Relaxed structures from a DFT study of CHOH adsorbed on Si-terminated NbSi2(10-12)

They can include metastable forms and reference structures, such as a clean host or a free molecule. Learned potentials proposed many of the starting structures, and made any amorphous part.

A slab (CH2Nb27OSi60), relaxed in rev-vdW-DF2 with the first 45 atoms held:
91
Lattice="14.3393 0 0 -4.658 10.7008 0 0 0 22.5" pbc="T T F"
Si 10.837 1.617 6
Si 6.56 2.243 6.037
Si -0.275 5.184 6
Si 9.787 5.81 6.037
Si 2.952 8.751 6
Si -1.325 9.377 6.037
Si 13.782 0.504 6.487
Si 2.67 4.071 6.487
Si 5.897 7.638 6.487
Nb 8.364 0.541 6.881
Si 4.105 1.081 6.863
Nb 11.592 4.108 6.881
Si 7.332 4.648 6.863
Nb 0.479 7.674 6.881
Si 10.559 8.215 6.863
Nb 0.284 2.986 7.313
Nb 3.511 6.553 7.313
Nb 6.738 10.12 7.313
Nb 1.702 0.082 7.744
Nb 4.929 3.648 7.744
Nb 8.156 7.215 7.744
Si 9.119 3.031 7.763
Si -1.993 6.598 7.763
Si 1.234 10.165 7.763
Si 12.238 1.901 8.138
Si 1.126 5.468 8.138
Si 4.353 9.035 8.138
Si 6.803 2.023 8.588
Si 2.526 2.649 8.626
Si 10.03 5.59 8.588
Si 5.753 6.216 8.626
Si -1.082 9.157 8.588
Si 8.981 9.783 8.626
Si 9.748 0.911 9.076
Si -1.364 4.478 9.076
Si 1.863 8.045 9.076
Nb 4.331 0.947 9.47
Si 0.071 1.487 9.451
Nb 7.558 4.514 9.47
Si 3.298 5.054 9.451
Nb 10.785 8.081 9.47
Si 6.525 8.621 9.451
Nb 10.589 3.393 9.901
Nb -0.523 6.96 9.901
Nb 2.704 10.526 9.901
Nb 12.002 0.491 10.302
Nb 0.894 4.053 10.335
Si 8.311 6.986 10.32
Nb 4.121 7.621 10.307
Si -2.807 10.553 10.313
Si 5.106 3.428 10.361
Si 8.215 2.307 10.727
Si 11.443 5.871 10.71
Si 0.343 9.431 10.705
Si 2.792 2.432 11.133
Si 12.843 3.049 11.163
Si 5.994 6.014 11.241
Si 1.731 6.625 11.191
Si 9.175 9.565 11.246
Si 4.944 10.184 11.166
Si 5.714 1.306 11.674
Si 8.897 4.883 11.74
Si -2.185 8.448 11.709
Nb 6.774 8.517 12.037
Nb 0.321 1.371 12.055
Nb 3.562 4.914 12.059
Si 10.469 1.891 12.2
Si -0.68 5.497 12.191
Si 2.565 9.04 12.221
Nb 3.336 0.18 12.394
Nb 9.798 7.332 12.405
Nb 6.544 3.804 12.524
Si 12.282 0.264 12.934
Nb 7.973 0.881 12.862
Nb 11.191 4.452 12.857
Si 4.383 7.371 12.931
Nb 0.082 8.025 12.853
Si 1.177 3.82 12.995
Si -3.704 9.733 13.204
Si 7.428 6.22 13.257
Si 3.149 2.501 13.512
Si 12.911 2.697 13.569
Si 8.965 3.259 13.614
Si 1.66 6.174 13.603
Si -2.203 6.866 13.609
Si 5.007 9.798 13.564
Si 1.019 10.445 13.617
C 4.478 3.729 14.045
O 5.734 3.127 14.444
H 5.67 2.132 14.494
H 4.245 4.507 14.783

A slab (CH2Nb27OSi60), relaxed in rev-vdW-DF2 with the first 45 atoms held:
91
Lattice="14.3393 0 0 -4.658 10.7008 0 0 0 22.5" pbc="T T F"
Si 10.837 1.617 6
Si 6.56 2.243 6.037
Si -0.275 5.184 6
Si 9.787 5.81 6.037
Si 2.952 8.751 6
Si -1.325 9.377 6.037
Si 13.782 0.504 6.487
Si 2.67 4.071 6.487
Si 5.897 7.638 6.487
Nb 8.364 0.541 6.881
Si 4.105 1.081 6.863
Nb 11.592 4.108 6.881
Si 7.332 4.648 6.863
Nb 0.479 7.674 6.881
Si 10.559 8.215 6.863
Nb 0.284 2.986 7.313
Nb 3.511 6.553 7.313
Nb 6.738 10.12 7.313
Nb 1.702 0.082 7.744
Nb 4.929 3.648 7.744
Nb 8.156 7.215 7.744
Si 9.119 3.031 7.763
Si -1.993 6.598 7.763
Si 1.234 10.165 7.763
Si 12.238 1.901 8.138
Si 1.126 5.468 8.138
Si 4.353 9.035 8.138
Si 6.803 2.023 8.588
Si 2.526 2.649 8.626
Si 10.03 5.59 8.588
Si 5.753 6.216 8.626
Si -1.082 9.157 8.588
Si 8.981 9.783 8.626
Si 9.748 0.911 9.076
Si -1.364 4.478 9.076
Si 1.863 8.045 9.076
Nb 4.331 0.947 9.47
Si 0.071 1.487 9.451
Nb 7.558 4.514 9.47
Si 3.298 5.054 9.451
Nb 10.785 8.081 9.47
Si 6.525 8.621 9.451
Nb 10.589 3.393 9.901
Nb -0.523 6.96 9.901
Nb 2.704 10.526 9.901
Nb 12.005 0.481 10.349
Si 5.086 3.432 10.313
Nb 0.898 4.072 10.307
Si 8.3 6.997 10.331
Nb 4.127 7.638 10.321
Si -2.801 10.559 10.317
Si 8.202 2.295 10.689
Si 11.463 5.862 10.705
Si 0.329 9.433 10.707
Si 2.726 2.436 11.248
Si 12.843 3.073 11.157
Si 1.722 6.623 11.158
Si 4.964 10.177 11.209
Si 5.954 6.015 11.296
Si 9.192 9.556 11.252
Si 5.674 1.327 11.703
Si 8.943 4.867 11.668
Si -2.192 8.461 11.72
Nb 0.317 1.395 12.037
Nb 3.53 4.95 12.044
Nb 6.773 8.472 12.054
Si 10.362 1.967 12.166
Si -0.654 5.508 12.205
Si 2.513 9.047 12.178
Nb 3.341 0.198 12.407
Nb 6.581 3.756 12.395
Nb 9.829 7.301 12.399
Nb 7.919 0.918 12.843
Si 1.179 3.949 12.93
Nb 11.186 4.483 12.872
Nb 0.068 8.041 12.868
Si 12.286 0.733 12.979
Si 4.361 7.543 12.975
Si 4.182 2.636 13.213
Si 7.514 6.101 13.223
Si -3.695 9.772 13.225
Si -1.134 3.063 13.586
Si 8.9 3.321 13.643
Si 1.977 6.494 13.58
Si -2.184 6.869 13.627
Si 1.011 10.447 13.617
Si 4.98 9.946 13.679
O 7.441 8.939 14.239
H 8.435 9.003 14.304
C 6.814 10.265 14.282
H 6.857 10.678 15.307

A slab (CH2Nb27OSi60), relaxed in rev-vdW-DF2 with the first 45 atoms held:
91
Lattice="14.3393 0 0 -4.658 10.7008 0 0 0 22.5" pbc="T T F"
Si 10.837 1.617 6
Si 6.56 2.243 6.037
Si -0.275 5.184 6
Si 9.787 5.81 6.037
Si 2.952 8.751 6
Si -1.325 9.377 6.037
Si 13.782 0.504 6.487
Si 2.67 4.071 6.487
Si 5.897 7.638 6.487
Nb 8.364 0.541 6.881
Si 4.105 1.081 6.863
Nb 11.592 4.108 6.881
Si 7.332 4.648 6.863
Nb 0.479 7.674 6.881
Si 10.559 8.215 6.863
Nb 0.284 2.986 7.313
Nb 3.511 6.553 7.313
Nb 6.738 10.12 7.313
Nb 1.702 0.082 7.744
Nb 4.929 3.648 7.744
Nb 8.156 7.215 7.744
Si 9.119 3.031 7.763
Si -1.993 6.598 7.763
Si 1.234 10.165 7.763
Si 12.238 1.901 8.138
Si 1.126 5.468 8.138
Si 4.353 9.035 8.138
Si 6.803 2.023 8.588
Si 2.526 2.649 8.626
Si 10.03 5.59 8.588
Si 5.753 6.216 8.626
Si -1.082 9.157 8.588
Si 8.981 9.783 8.626
Si 9.748 0.911 9.076
Si -1.364 4.478 9.076
Si 1.863 8.045 9.076
Nb 4.331 0.947 9.47
Si 0.071 1.487 9.451
Nb 7.558 4.514 9.47
Si 3.298 5.054 9.451
Nb 10.785 8.081 9.47
Si 6.525 8.621 9.451
Nb 10.589 3.393 9.901
Nb -0.523 6.96 9.901
Nb 2.704 10.526 9.901
Nb 12.006 0.49 10.306
Si 5.078 3.418 10.314
Nb 0.892 4.061 10.304
Si 8.323 6.991 10.341
Nb 4.121 7.619 10.337
Si -2.798 10.558 10.32
Si 8.229 2.299 10.706
Si 11.452 5.861 10.704
Si 0.338 9.438 10.714
Si 6.014 5.99 11.143
Si 2.719 2.43 11.247
Si 12.829 3.055 11.165
Si 1.731 6.624 11.172
Si 9.211 9.588 11.236
Si 4.961 10.183 11.186
Si 5.703 1.312 11.709
Si 8.922 4.888 11.693
Si -2.189 8.46 11.722
Nb 0.315 1.391 12.039
Nb 3.541 4.94 12.05
Nb 6.82 8.461 12.082
Si 10.453 1.907 12.216
Si -0.651 5.472 12.215
Si 2.56 9.055 12.191
Nb 3.35 0.202 12.405
Nb 6.567 3.743 12.392
Nb 9.802 7.373 12.445
Nb 7.972 0.88 12.849
Si 12.26 0.266 12.93
Si 1.152 3.84 12.935
Nb 11.181 4.471 12.867
Nb 0.083 8.023 12.87
Si 4.46 7.345 13.013
Si 4.183 2.608 13.2
Si -3.676 9.786 13.231
Si 6.536 6.076 13.496
Si 12.892 2.697 13.569
Si 8.913 3.292 13.6
Si 1.791 6.255 13.576
Si -2.181 6.862 13.612
Si 4.879 9.71 13.598
Si 1.029 10.428 13.606
C 7.959 7.33 13.876
H 8.822 6.574 14.068
O 7.731 8.095 15.04
H 8.435 8.774 15.087

A slab (CH2Nb27OSi60), relaxed in rev-vdW-DF2 with the first 45 atoms held:
91
Lattice="14.3393 0 0 -4.658 10.7008 0 0 0 22.5" pbc="T T F"
Si 10.837 1.617 6
Si 6.56 2.243 6.037
Si -0.275 5.184 6
Si 9.787 5.81 6.037
Si 2.952 8.751 6
Si -1.325 9.377 6.037
Si 13.782 0.504 6.487
Si 2.67 4.071 6.487
Si 5.897 7.638 6.487
Nb 8.364 0.541 6.881
Si 4.105 1.081 6.863
Nb 11.592 4.108 6.881
Si 7.332 4.648 6.863
Nb 0.479 7.674 6.881
Si 10.559 8.215 6.863
Nb 0.284 2.986 7.313
Nb 3.511 6.553 7.313
Nb 6.738 10.12 7.313
Nb 1.702 0.082 7.744
Nb 4.929 3.648 7.744
Nb 8.156 7.215 7.744
Si 9.119 3.031 7.763
Si -1.993 6.598 7.763
Si 1.234 10.165 7.763
Si 12.238 1.901 8.138
Si 1.126 5.468 8.138
Si 4.353 9.035 8.138
Si 6.803 2.023 8.588
Si 2.526 2.649 8.626
Si 10.03 5.59 8.588
Si 5.753 6.216 8.626
Si -1.082 9.157 8.588
Si 8.981 9.783 8.626
Si 9.748 0.911 9.076
Si -1.364 4.478 9.076
Si 1.863 8.045 9.076
Nb 4.331 0.947 9.47
Si 0.071 1.487 9.451
Nb 7.558 4.514 9.47
Si 3.298 5.054 9.451
Nb 10.785 8.081 9.47
Si 6.525 8.621 9.451
Nb 10.589 3.393 9.901
Nb -0.523 6.96 9.901
Nb 2.704 10.526 9.901
Nb 12.004 0.487 10.313
Si 5.102 3.422 10.34
Nb 0.887 4.063 10.302
Si 8.33 7.01 10.318
Si -2.806 10.555 10.319
Nb 4.13 7.648 10.383
Si 8.216 2.307 10.72
Si 11.448 5.865 10.707
Si 0.324 9.441 10.71
Si 2.706 2.411 11.211
Si 12.83 3.063 11.172
Si 5.982 5.977 11.233
Si 1.74 6.66 11.198
Si 9.205 9.574 11.244
Si 4.944 10.223 11.191
Si 5.704 1.336 11.73
Si -2.176 8.469 11.712
Si 8.908 4.867 11.754
Nb 0.308 1.386 12.032
Nb 3.5 4.928 12.014
Nb 6.799 8.57 11.978
Si 2.481 9.048 12.142
Si 10.47 1.883 12.222
Si -0.65 5.466 12.204
Nb 3.344 0.194 12.401
Nb 9.837 7.335 12.399
Nb 6.548 3.756 12.484
Nb 7.959 0.851 12.846
Si 1.134 3.803 12.931
Nb 11.181 4.456 12.867
Nb 0.076 8.016 12.866
Si 12.283 0.22 12.965
Si 4.093 2.62 13.181
Si 7.476 6.377 13.195
Si -3.702 9.771 13.221
Si 4.765 6.926 13.284
Si 4.67 9.345 13.463
Si 12.821 2.61 13.563
Si 8.944 3.224 13.601
Si 1.702 6.152 13.585
Si -2.19 6.854 13.59
Si 1.017 10.428 13.608
C 6.108 6.089 14.49
O 5.969 4.642 14.62
H 5.024 4.407 14.795
H 6.17 6.568 15.481
